Relaxed point defects in InAsTe3 (R3m)

Each is one defect in a periodic cell, named by the atoms that it adds and removes. Nearby atoms may have rearranged, and its site needn't be the most stable one. Unless it was free, the lattice is the bulk crystal's, which may come from another functional.

One Te vacancy (As10In10Te29, charge -2), loosely relaxed in r2SCAN+rVV10:
49
Lattice="10.6149 -3.6771 0 -4.246 2.4514 -10.4357 0 14.7085 0" pbc="T T T"
Te 2.121 6.105 -10.409
Te -0.028 9.765 -10.406
Te 4.213 9.816 -10.426
Te -4.229 9.876 -10.428
Te -2.109 13.489 -10.418
As 2.072 3.638 -8.954
As 4.276 0.037 -8.909
As -2.213 3.657 -8.855
As 6.395 3.67 -8.941
As -0.067 7.336 -8.941
As 4.263 7.378 -8.901
As 2.156 10.988 -8.926
As -2.151 11.157 -8.94
As 0.048 14.656 -8.946
As 6.267 11.239 -8.769
Te 2.157 1.207 -7.251
Te 6.383 1.252 -7.27
Te -2.138 8.596 -7.261
Te -0.025 4.866 -7.213
Te 4.276 4.892 -7.248
Te 2.103 8.567 -7.236
Te 6.363 8.655 -7.204
Te 0.015 12.26 -7.217
Te 4.168 12.273 -7.225
Te -2.205 15.965 -7.163
In 7.674 -1.962 -4.453
In 2.077 1.191 -4.488
In 4.348 4.783 -4.51
In 0.016 4.854 -4.458
In 8.501 4.879 -4.521
In 2.114 8.574 -4.482
In -0.017 12.435 -4.469
In 6.71 0.789 -4.418
In 6.347 8.577 -4.435
In 4.786 12.178 -4.384
Te 4.403 2.238 -3.257
Te -0.161 2.357 -3.209
Te -0.03 9.89 -3.156
Te 8.402 10.082 -3.211
Te 2.329 13.397 -3.221
Te 2.189 6.048 -3.146
Te 6.402 6.095 -3.081
Te 8.579 2.507 -3.043
Te 4.193 9.7 -3.005
Te -0.002 0.011 -0.011
Te 4.295 -0.039 -0.023
Te 8.467 -0.026 -0.036
Te 2.134 3.664 -0.034
Te 6.316 11.071 -0.025

One Te vacancy (As10In10Te29, charge -1, atomic moments summing to 0.6 μB), loosely relaxed in r2SCAN+rVV10:
49
Lattice="10.6149 -3.6771 0 -4.246 2.4514 -10.4357 0 14.7085 0" pbc="T T T"
Te 2.119 6.097 -10.408
Te -0.009 9.769 -10.4
Te 4.223 9.812 -10.425
Te -4.236 9.857 -10.432
Te -2.11 13.485 -10.416
As 2.065 3.635 -8.957
As 2.12 10.928 -8.962
As 0.056 14.651 -8.954
As 4.268 0.058 -8.903
As -2.207 3.65 -8.869
As 6.398 3.746 -8.929
As -0.067 7.288 -8.941
As 4.251 7.368 -8.883
As -2.159 11.175 -8.907
As 6.283 11.238 -8.777
Te 6.385 1.262 -7.26
Te 2.141 1.21 -7.247
Te -0.032 4.859 -7.223
Te 4.26 4.895 -7.246
Te -2.116 8.605 -7.25
Te 2.106 8.553 -7.234
Te 6.359 8.657 -7.207
Te 0.015 12.255 -7.221
Te 4.187 12.28 -7.211
Te -2.172 15.96 -7.184
In 7.775 -2.016 -4.463
In 6.575 0.783 -4.467
In 2.047 1.194 -4.492
In 4.353 4.8 -4.507
In 8.491 4.837 -4.506
In 0.022 4.884 -4.467
In 2.158 8.628 -4.478
In 0 12.408 -4.473
In 6.395 8.547 -4.443
In 4.748 12.244 -4.435
Te 4.355 2.256 -3.229
Te -0.189 2.381 -3.203
Te 2.195 6.085 -3.155
Te 8.425 10.058 -3.187
Te 2.331 13.41 -3.2
Te 8.508 2.418 -3.064
Te 6.411 6.087 -3.059
Te -0.029 9.864 -3.146
Te 4.274 9.767 -3.024
Te 10.606 -3.665 -0.001
Te 4.285 -0.04 -0.02
Te 8.467 -0.017 -0.02
Te 2.127 3.679 -0.028
Te 6.339 11.073 -0.017

One As vacancy (As9In10Te30, charge -2, atomic moments summing to 0.6 μB), relaxed in r2SCAN+rVV10:
49
Lattice="10.6149 -3.6771 0 -4.246 2.4514 -10.4357 0 14.7085 0" pbc="T T T"
Te 0.15 2.288 -10.432
Te 4.352 2.401 -10.418
Te 2.105 6.038 -10.386
Te 2.186 13.35 -10.391
Te -2.054 13.48 -10.414
Te 6.362 6.117 -10.342
Te 0.077 9.752 -10.337
Te 4.285 9.759 -10.325
As 6.442 3.585 -8.961
As -0.025 7.24 -9.003
As 6.578 11.355 -8.975
As 0.12 14.666 -8.995
As 4.429 0.028 -8.891
As 2.219 10.911 -8.866
As 2.03 3.605 -8.847
As 4.314 7.302 -8.763
As -2.107 11 -8.741
Te -1.868 1.634 -7.545
Te 6.646 1.087 -7.362
Te -0.168 4.759 -7.325
Te 2.217 1.169 -7.195
Te 4.261 4.829 -7.152
Te 2.147 8.487 -7.154
Te -2.08 8.557 -7.199
Te 6.409 8.641 -7.239
Te 0.033 12.228 -7.156
Te 4.358 12.26 -7.18
In 8.289 -2.385 -4.803
In 6.163 1.289 -4.653
In 0.038 4.952 -4.595
In 2.002 1.266 -4.467
In 8.421 4.944 -4.457
In 6.293 8.535 -4.5
In 4.159 4.996 -4.44
In 2.065 8.651 -4.436
In -0.108 12.29 -4.436
In 4.194 12.304 -4.445
Te 8.411 2.41 -3.238
Te -0.177 2.47 -3.21
Te 8.37 9.932 -3.194
Te 6.343 -1.144 -3.118
Te 4.151 2.499 -3.081
Te 4.227 9.826 -3.053
Te 2.046 13.504 -3.051
Te 6.315 6.134 -2.998
Te 2.037 6.195 -3.018
Te -0.077 9.843 -3.013
Te 10.571 -3.652 -0.084
Te 2.134 3.699 -0.002

One interstitial Te atom (As10In10Te31, charge -1, atomic moments summing to 0.6 μB), relaxed in r2SCAN+rVV10:
51
Lattice="10.6149 -3.6771 0 -4.246 2.4514 -10.4357 0 14.7085 0" pbc="T T T"
Te 0.067 2.576 -10.415
Te 2.149 13.54 -10.327
As -2.11 10.94 -9.324
As 6.382 11.22 -9.106
As -2.006 3.807 -8.973
As 6.35 3.78 -9.046
As -0.052 7.455 -9.041
As -0.202 14.549 -8.997
As 4.292 0.203 -8.885
As 4.076 7.351 -8.913
As 2.092 3.711 -8.848
As 2.567 11.267 -8.803
Te 6.225 8.615 -7.433
Te -2.159 16.076 -7.368
Te 6.424 1.323 -7.259
Te 0.002 4.994 -7.264
Te 4.274 4.982 -7.291
Te 2.106 8.601 -7.276
Te -2.118 8.691 -7.336
Te 4.662 12.313 -7.321
Te 2.025 1.289 -7.194
Te -1.139 12.54 -7.235
Te 1.432 12.345 -6.179
In 6.217 8.551 -4.698
In 8.35 4.85 -4.605
In 8.365 12.238 -4.609
In 6.187 1.16 -4.543
In -0.144 4.83 -4.528
In 4.101 4.902 -4.546
In 2.035 8.52 -4.519
In 2.025 1.096 -4.429
In 3.948 12.242 -4.39
In 0.06 12.231 -3.768
Te 6.261 -1.28 -3.15
Te 8.332 2.403 -3.185
Te 6.273 6.136 -3.202
Te 8.274 9.816 -3.158
Te -0.146 2.4 -3.134
Te 4.145 2.469 -3.125
Te 1.982 6.066 -3.111
Te 4.186 9.696 -3.109
Te -0.14 9.553 -2.986
Te 2.151 13.64 -2.527
Te 2.176 10.914 -0.25
Te 10.404 3.533 -0.181
Te 10.556 -3.49 -0.052
Te 2.094 3.759 -0.075
Te 4.306 7.332 -0.078
Te 8.474 7.44 -0.063
Te 8.434 0.031 -0.014
Te 6.288 3.659 -0.031

One interstitial As atom (As11In10Te30, charge +4, atomic moments summing to 0.6 μB), loosely relaxed in r2SCAN+rVV10:
51
Lattice="10.6149 -3.6771 0 -4.246 2.4514 -10.4357 0 14.7085 0" pbc="T T T"
Te 0.237 2.537 -10.426
Te -2.165 13.396 -10.009
As 1.984 11.136 -9.144
As 4.364 0.112 -8.985
As 6.466 3.509 -9.005
As -1.756 3.834 -8.959
As 4.028 7.476 -8.996
As -2.163 10.52 -8.977
As 5.872 11.332 -8.967
As 2.409 3.811 -8.934
As 0.065 7.335 -8.948
As 0.416 15.04 -8.866
As -2.199 13.475 -7.397
Te 6.491 1.114 -7.309
Te 0.213 4.935 -7.304
Te 4.456 5.021 -7.331
Te 2.078 8.667 -7.325
Te 3.965 12.419 -7.283
Te 2.385 1.401 -7.224
Te -2.28 1.464 -7.152
Te -2.046 8.29 -7.241
Te 6.276 8.234 -7.036
Te 0.103 12.184 -7.019
In 6.285 1.251 -4.563
In 4.121 4.875 -4.583
In 2.049 1.13 -4.459
In -0.094 4.88 -4.526
In 8.449 4.944 -4.47
In 2.101 8.542 -4.528
In 4.282 12.211 -4.527
In 8.464 -2.419 -4.401
In 6.294 8.519 -4.296
In 0.008 12.225 -4.236
Te 4.187 2.439 -3.164
Te 8.434 2.431 -3.168
Te 2.049 6.094 -3.157
Te 6.321 -1.185 -3.125
Te 0 2.447 -3.085
Te 6.266 6.011 -3.071
Te 4.143 9.82 -3.06
Te 8.427 9.822 -3.059
Te -0.002 9.711 -3.025
Te 2.205 13.433 -3.009
Te 8.607 0.016 -0.087
Te 2.243 3.611 -0.082
Te 6.442 3.691 -0.057
Te 4.185 7.261 -0.107
Te 8.285 7.479 -0.084
Te 0.074 7.147 -0.048
Te 10.553 11.005 -0.044
Te 6.342 11.201 -0.043

As in place of one In atom (As11In9Te30, charge +2), loosely relaxed in r2SCAN+rVV10:
50
Lattice="10.6149 -3.6771 0 -4.246 2.4514 -10.4357 0 14.7085 0" pbc="T T T"
Te 2.057 6.02 -10.413
Te 4.319 9.705 -10.428
Te 2.25 13.413 -10.385
Te 0.006 2.429 -10.305
Te -4.037 16.885 -10.325
As 6.562 3.69 -9.37
As -0.095 7.595 -8.98
As 6.459 10.641 -9.023
As 2.3 10.914 -8.85
As -1.959 11.075 -8.932
As 4.597 -0.429 -8.791
As 1.752 3.955 -8.787
As 0.446 14.706 -8.808
As 4.317 7.084 -8.739
As -2.102 3.193 -8.551
Te 4.337 4.757 -7.267
Te -2.14 8.586 -7.318
Te 0.137 12.218 -7.252
Te 6.503 1.149 -7.234
Te 2.51 1.235 -7.242
Te 6.443 8.352 -7.224
Te 2.229 8.546 -7.229
Te 4.427 12.085 -7.194
Te -0.165 4.987 -7.109
Te -1.906 15.697 -7.001
As 1.77 1.381 -4.791
In 8.445 4.988 -4.552
In 4.043 5.105 -4.575
In 6.172 1.259 -4.531
In 1.974 8.72 -4.501
In 6.21 8.685 -4.473
In -0.179 12.386 -4.532
In 4.085 12.462 -4.47
In 8.313 -2.215 -4.295
In -0.09 4.917 -4.303
Te 3.828 2.454 -3.43
Te 6.267 6.152 -3.164
Te 1.945 13.825 -3.25
Te 8.295 2.54 -3.143
Te 8.361 9.915 -3.094
Te -0.109 9.951 -3.088
Te 4.109 9.959 -3.121
Te 2.026 6.288 -3.038
Te 6.149 -1.075 -2.935
Te -0.188 2.572 -2.611
Te 8.917 -0.177 -0.417
Te 2.296 3.818 -0.111
Te 0.049 7.39 -0.06
Te 4.363 7.407 -0.017
Te 2.236 11.004 -0.029

In in place of one Te atom (As10In11Te29, charge +2, atomic moments summing to 0.6 μB), relaxed in r2SCAN+rVV10:
50
Lattice="10.6149 -3.6771 0 -4.246 2.4514 -10.4357 0 14.7085 0" pbc="T T T"
Te 6.274 -1.161 -10.43
Te -2.132 6.121 -10.379
Te -2.023 13.56 -10.385
Te 0.145 9.687 -10.336
Te 4.312 9.753 -10.289
Te -3.959 9.967 -10.295
As 3.913 0.168 -9.487
As 0.195 14.851 -9.476
As 2.129 3.492 -9.36
As 0.03 6.924 -8.99
As -1.795 11.049 -8.957
As 6.432 11.361 -8.795
As 4.79 7.518 -8.652
As -2.398 3.892 -8.639
As 6.612 3.939 -8.572
As 2.23 10.538 -8.641
Te 0.005 4.67 -7.278
Te -2.002 16.065 -7.261
Te 6.181 1.38 -7.241
Te 4.317 4.903 -7.209
Te 2.272 8.299 -7.165
Te -1.873 8.593 -7.191
Te 6.678 8.736 -7.165
In 2.212 14.54 -7.24
Te 0.251 12.305 -7.067
Te 4.238 12.297 -7.071
In 2.035 1.205 -4.775
In 8.313 -2.399 -4.535
In 6.324 1.264 -4.467
In 4.206 4.93 -4.48
In -0.11 4.985 -4.522
In 8.308 4.958 -4.451
In 6.157 8.568 -4.449
In 1.972 8.729 -4.442
In -0.08 12.311 -4.352
In 4.129 12.299 -4.297
Te -0.037 2.441 -3.293
Te 4.09 2.422 -3.219
Te 2.05 6.185 -3.18
Te 8.426 2.495 -3.059
Te 8.328 9.848 -3.142
Te 6.31 -1.153 -3.043
Te 6.257 6.148 -2.985
Te -0.165 9.837 -3.023
Te 4.119 9.814 -2.974
Te 2.008 13.613 -2.986
Te 6.337 11.036 -0.378
Te 4.236 0.024 -0.274
Te 8.515 0.07 -0.271
Te 6.347 3.425 -0.068

In in place of one Te atom (As10In11Te29, charge +4, atomic moments summing to 0.6 μB), loosely relaxed in r2SCAN+rVV10:
50
Lattice="10.6149 -3.6771 0 -4.246 2.4514 -10.4357 0 14.7085 0" pbc="T T T"
Te 2.296 5.903 -10.419
Te 0.066 9.775 -10.351
Te 4.145 9.788 -10.378
Te 6.193 -1.001 -10.327
Te 1.868 13.678 -10.174
As -0.429 14.919 -9.36
As -2.042 3.671 -9.083
As -1.995 11.086 -9.095
As 6.894 3.928 -8.95
As 0.155 6.953 -8.864
As 2.816 3.84 -8.835
As 4.397 7.554 -8.819
As 6.232 11.038 -8.793
As 4.875 0.64 -8.681
As 1.975 10.782 -8.714
In 2.319 14.202 -7.396
Te 0.202 4.675 -7.34
Te -1.767 8.696 -7.282
Te 4.648 5.013 -7.243
Te 2.185 8.445 -7.208
Te 6.447 8.633 -7.243
Te -2.289 16.054 -7.25
Te 6.886 1.493 -7.138
Te 0.031 12.318 -7.044
Te 4.287 12.183 -6.872
In 1.984 1.083 -5.083
In 8.255 4.865 -4.572
In -0.184 4.995 -4.617
In 8.356 -2.467 -4.475
In 4.022 4.85 -4.542
In 6.117 8.64 -4.454
In 6.19 1.122 -4.445
In 1.997 8.677 -4.417
In -0.133 12.221 -4.305
In 4.074 12.274 -4.112
Te 0.058 2.423 -3.497
Te 3.943 2.314 -3.369
Te 1.963 6.13 -3.18
Te 6.169 6.105 -3.2
Te 8.342 2.424 -3.144
Te -0.227 9.718 -3.067
Te 8.285 9.807 -3.072
Te 1.904 13.689 -3.059
Te 6.338 -1.233 -2.944
Te 4.086 9.758 -2.878
Te 4.117 -0.003 -0.216
Te 2.341 3.685 -0.086
Te 1.832 11.104 -0.142
Te 8.903 0.16 -0.031
Te 0.228 7.444 -0.039
